Relaxed structures: Fm-3m Ag(111) on I4/mmm Sr4As2O(101)

12 cells of Ag(111) on 2 of Sr4As2O(101), with [1-21] along [010]; the film is strained by −1.8% and −3.2% in the plane and +2.2% along its normal. The learned potential PET-MAD placed the film on the substrate, for up to three pairs of terminations. DFT then relaxed up to 6 Å on each side of the interface, with the rest of the substrate held and the rest of the film rigid, and the same atoms of each slab alone.

The interface (Ag60As20O10Sr40), relaxed in r2SCAN+rVV10:
130
Lattice="4.8388 0 0 0 17.0051 0 0 0 48" pbc="T T F"
Sr 2.414 6.694 7.073
Sr 4.833 15.197 7.073
O 4.834 7.312 7.255
O 2.415 15.815 7.255
Sr 2.414 0.951 8.336
Sr 4.833 9.453 8.336
As 2.419 4.037 8.961
As 0 12.54 8.961
Sr 4.838 6.006 9.331
Sr 2.418 14.508 9.331
As 2.416 8.32 10.05
As 4.835 16.822 10.05
Sr 0 2.827 11.004
Sr 2.42 11.33 11.004
O 0 5.594 11.76
Sr 2.419 5.56 11.755
O 2.42 14.097 11.76
Sr 4.838 14.063 11.755
Sr 0 8.215 12.541
Sr 2.419 16.718 12.541
As 2.419 2.696 13.427
As 0 11.198 13.427
Sr 0 4.819 14.057
Sr 2.419 13.322 14.057
As 2.419 6.942 14.687
As 0 15.445 14.687
Sr 0 1.423 15.573
Sr 2.419 9.926 15.573
O 0 4.131 16.377
Sr 2.419 4.131 16.377
Sr 0 12.633 16.377
O 2.419 12.633 16.377
Sr 0 6.838 17.18
Sr 2.419 15.341 17.18
As 2.419 1.319 18.066
As 0 9.822 18.066
Sr 0 3.442 18.696
Sr 2.419 11.945 18.696
As 2.419 5.566 19.326
As 0 14.068 19.326
Sr 0 0.046 20.212
Sr 2.419 8.549 20.212
O 0 2.754 21.015
Sr 2.419 2.754 21.015
Sr 0 11.256 21.015
O 2.419 11.256 21.015
Sr 0 5.462 21.819
Sr 2.419 13.964 21.819
As 0 8.445 22.705
As 2.419 16.947 22.705
Sr 0 2.065 23.335
Sr 2.419 10.568 23.335
As 2.42 4.203 23.931
As 0.001 12.712 23.931
Sr 2.422 7.227 24.795
Sr 0.001 15.735 24.799
Sr 2.419 1.349 25.675
Sr 0.002 9.851 25.686
O 4.838 1.49 25.752
O 2.421 10.001 25.754
Sr 0.002 4.063 26.243
Sr 2.421 12.559 26.24
As 0.007 7.101 27.099
As 2.423 15.616 27.127
Sr 4.836 0.951 28.237
Sr 2.419 9.439 28.247
As 2.411 2.965 28.409
As 4.838 11.434 28.41
Sr 0.004 14.4 28.649
Sr 2.428 5.933 28.665
Ag 2.488 2.047 30.924
Ag 0.072 11.969 31.032
Ag 0.077 9.128 31.136
Ag 2.491 16.211 31.062
Ag 0.081 3.466 31.154
Ag 0.08 6.317 31.289
Ag 2.495 13.412 31.317
Ag 0.056 0.605 31.397
Ag 2.495 7.735 31.365
Ag 2.491 10.562 31.357
Ag 2.502 4.846 31.488
Ag 0.077 14.848 31.561
Ag 1.767 0.652 33.615
Ag 4.137 2.084 33.64
Ag 4.17 10.559 33.645
Ag 1.722 3.428 33.712
Ag 4.187 4.886 33.711
Ag 4.171 7.745 33.708
Ag 1.73 9.156 33.72
Ag 1.719 11.984 33.675
Ag 4.16 13.347 33.723
Ag 1.778 14.826 33.747
Ag 1.746 6.309 33.761
Ag 4.155 16.26 33.803
Ag 3.394 0.642 36.099
Ag 0.975 2.059 36.099
Ag 3.394 3.476 36.099
Ag 0.975 4.893 36.099
Ag 3.394 6.31 36.099
Ag 0.975 7.728 36.099
Ag 3.394 9.145 36.099
Ag 0.975 10.562 36.099
Ag 3.394 11.979 36.099
Ag 0.975 13.396 36.099
Ag 3.394 14.813 36.099
Ag 0.975 16.23 36.099
Ag 0.175 0.638 38.498
Ag 2.594 2.055 38.498
Ag 0.175 3.472 38.498
Ag 2.594 4.889 38.498
Ag 0.175 6.306 38.498
Ag 2.594 7.723 38.498
Ag 0.175 9.14 38.498
Ag 2.594 10.557 38.498
Ag 0.175 11.975 38.498
Ag 2.594 13.392 38.498
Ag 0.175 14.809 38.498
Ag 2.594 16.226 38.498
Ag 1.791 0.641 40.911
Ag 4.21 2.058 40.911
Ag 1.791 3.475 40.911
Ag 4.21 4.892 40.911
Ag 1.791 6.309 40.911
Ag 4.21 7.726 40.911
Ag 1.791 9.143 40.911
Ag 4.21 10.56 40.911
Ag 1.791 11.977 40.911
Ag 4.21 13.395 40.911
Ag 1.791 14.812 40.911
Ag 4.21 16.229 40.911

The strained slab of Fm-3m Ag(111) alone (Ag60), relaxed in r2SCAN+rVV10:
60
Lattice="4.8388 0 0 0 17.0051 0 0 0 23.04" pbc="T T F"
Ag 0.107 0.64 6.706
Ag 2.526 2.057 6.708
Ag 0.107 3.474 6.707
Ag 2.527 4.891 6.707
Ag 0.108 6.308 6.706
Ag 2.527 7.725 6.707
Ag 0.107 9.142 6.706
Ag 2.526 10.56 6.707
Ag 0.106 11.977 6.706
Ag 2.526 13.394 6.706
Ag 0.107 14.811 6.706
Ag 2.526 16.227 6.706
Ag 1.735 0.638 9.127
Ag 4.154 2.056 9.127
Ag 1.734 3.473 9.127
Ag 4.154 4.89 9.126
Ag 1.735 6.308 9.126
Ag 4.155 7.724 9.127
Ag 1.734 9.142 9.127
Ag 4.153 10.559 9.126
Ag 1.735 11.975 9.127
Ag 4.155 13.392 9.127
Ag 1.734 14.81 9.126
Ag 4.153 16.227 9.127
Ag 3.367 0.639 11.522
Ag 0.948 2.056 11.522
Ag 3.367 3.474 11.522
Ag 0.948 4.891 11.522
Ag 3.367 6.308 11.522
Ag 0.948 7.725 11.522
Ag 3.367 9.142 11.522
Ag 0.948 10.559 11.522
Ag 3.367 11.976 11.522
Ag 0.948 13.393 11.522
Ag 3.367 14.81 11.522
Ag 0.948 16.227 11.522
Ag 0.148 0.635 13.921
Ag 2.567 2.052 13.921
Ag 0.148 3.469 13.921
Ag 2.567 4.886 13.921
Ag 0.148 6.304 13.921
Ag 2.567 7.721 13.921
Ag 0.148 9.138 13.921
Ag 2.567 10.555 13.921
Ag 0.148 11.972 13.921
Ag 2.567 13.389 13.921
Ag 0.148 14.806 13.921
Ag 2.567 16.223 13.921
Ag 1.764 0.638 16.334
Ag 4.184 2.055 16.334
Ag 1.764 3.472 16.334
Ag 4.184 4.889 16.334
Ag 1.764 6.306 16.334
Ag 4.184 7.724 16.334
Ag 1.764 9.14 16.334
Ag 4.184 10.558 16.334
Ag 1.764 11.975 16.334
Ag 4.184 13.392 16.334
Ag 1.764 14.809 16.334
Ag 4.184 16.226 16.334

The interface (Ag60As20O10Sr40), relaxed in r2SCAN+rVV10:
130
Lattice="4.8388 0 0 0 17.0051 0 0 0 48" pbc="T T F"
Sr 2.403 1.093 6.991
Sr 4.822 9.595 6.991
As 2.42 3.874 7.695
Sr 0.001 5.827 7.701
As 0.001 12.376 7.695
Sr 2.42 14.329 7.701
As 2.408 8.254 8.474
As 4.827 16.756 8.474
Sr 4.836 2.753 9.632
Sr 2.417 11.256 9.632
O 4.837 5.588 10.195
O 2.418 14.091 10.195
Sr 2.418 5.53 10.254
Sr 4.838 14.033 10.254
Sr 4.836 8.13 11.016
Sr 2.417 16.632 11.016
As 2.419 2.696 11.944
As 0 11.198 11.944
Sr 0 4.819 12.574
Sr 2.419 13.322 12.574
As 2.419 6.942 13.204
As 0 15.445 13.204
Sr 0 1.423 14.09
Sr 2.419 9.926 14.09
O 0 4.131 14.893
Sr 2.419 4.131 14.893
Sr 0 12.633 14.893
O 2.419 12.633 14.893
Sr 0 6.838 15.697
Sr 2.419 15.341 15.697
As 2.419 1.319 16.583
As 0 9.822 16.583
Sr 0 3.442 17.213
Sr 2.419 11.945 17.213
As 2.419 5.566 17.843
As 0 14.068 17.843
Sr 0 0.046 18.729
Sr 2.419 8.549 18.729
O 0 2.754 19.532
Sr 2.419 2.754 19.532
Sr 0 11.256 19.532
O 2.419 11.256 19.532
Sr 0 5.462 20.336
Sr 2.419 13.964 20.336
As 0 8.445 21.221
As 2.419 16.947 21.221
Sr 0 2.065 21.852
Sr 2.419 10.568 21.852
As 2.419 4.189 22.482
As 0 12.691 22.482
Sr 2.419 7.172 23.367
Sr 0 15.674 23.367
O 4.836 1.167 24.106
Sr 2.417 1.315 24.13
O 2.417 9.701 24.136
Sr 4.836 9.842 24.153
Sr 4.836 4.146 24.928
Sr 2.415 12.65 24.992
As 4.832 7.081 25.92
As 2.413 15.595 25.97
Sr 4.833 0.853 26.528
Sr 2.413 9.333 26.555
As 2.416 2.909 26.81
As 4.832 11.409 26.903
Sr 2.412 5.84 27.829
Sr 4.831 14.433 27.928
Sr 2.409 0.374 28.727
O 2.408 8.095 28.708
Sr 4.829 8.735 28.736
O 4.828 16.765 28.739
Ag 2.386 7.377 31.01
Ag 4.811 0.219 31.095
Ag 4.807 3.099 31.239
Ag 4.813 11.58 31.192
Ag 2.396 13.007 31.229
Ag 2.385 4.522 31.256
Ag 4.798 5.94 31.27
Ag 2.399 10.184 31.334
Ag 4.82 14.388 31.361
Ag 2.381 1.707 31.51
Ag 2.393 15.79 31.47
Ag 4.809 8.76 31.659
Ag 1.639 5.95 33.644
Ag 4.097 1.667 33.704
Ag 4.053 4.499 33.711
Ag 1.618 11.601 33.699
Ag 4.039 13.014 33.725
Ag 4.079 15.861 33.737
Ag 1.636 0.253 33.769
Ag 1.634 3.13 33.778
Ag 4.044 7.296 33.8
Ag 1.69 8.751 33.778
Ag 4.049 10.225 33.806
Ag 1.63 14.406 33.782
Ag 3.297 0.26 36.136
Ag 0.878 1.677 36.136
Ag 3.297 3.094 36.136
Ag 0.878 4.511 36.136
Ag 3.297 5.928 36.136
Ag 0.878 7.345 36.136
Ag 3.297 8.762 36.136
Ag 0.878 10.18 36.136
Ag 3.297 11.597 36.136
Ag 0.878 13.014 36.136
Ag 3.297 14.431 36.136
Ag 0.878 15.848 36.136
Ag 0.078 0.256 38.535
Ag 2.498 1.673 38.535
Ag 0.078 3.09 38.535
Ag 2.498 4.507 38.535
Ag 0.078 5.924 38.535
Ag 2.498 7.341 38.535
Ag 0.078 8.758 38.535
Ag 2.498 10.175 38.535
Ag 0.078 11.592 38.535
Ag 2.498 13.01 38.535
Ag 0.078 14.427 38.535
Ag 2.498 15.844 38.535
Ag 1.694 0.259 40.948
Ag 4.114 1.676 40.948
Ag 1.694 3.093 40.948
Ag 4.114 4.51 40.948
Ag 1.694 5.927 40.948
Ag 4.114 7.344 40.948
Ag 1.694 8.761 40.948
Ag 4.114 10.178 40.948
Ag 1.694 11.595 40.948
Ag 4.114 13.012 40.948
Ag 1.694 14.429 40.948
Ag 4.114 15.847 40.948
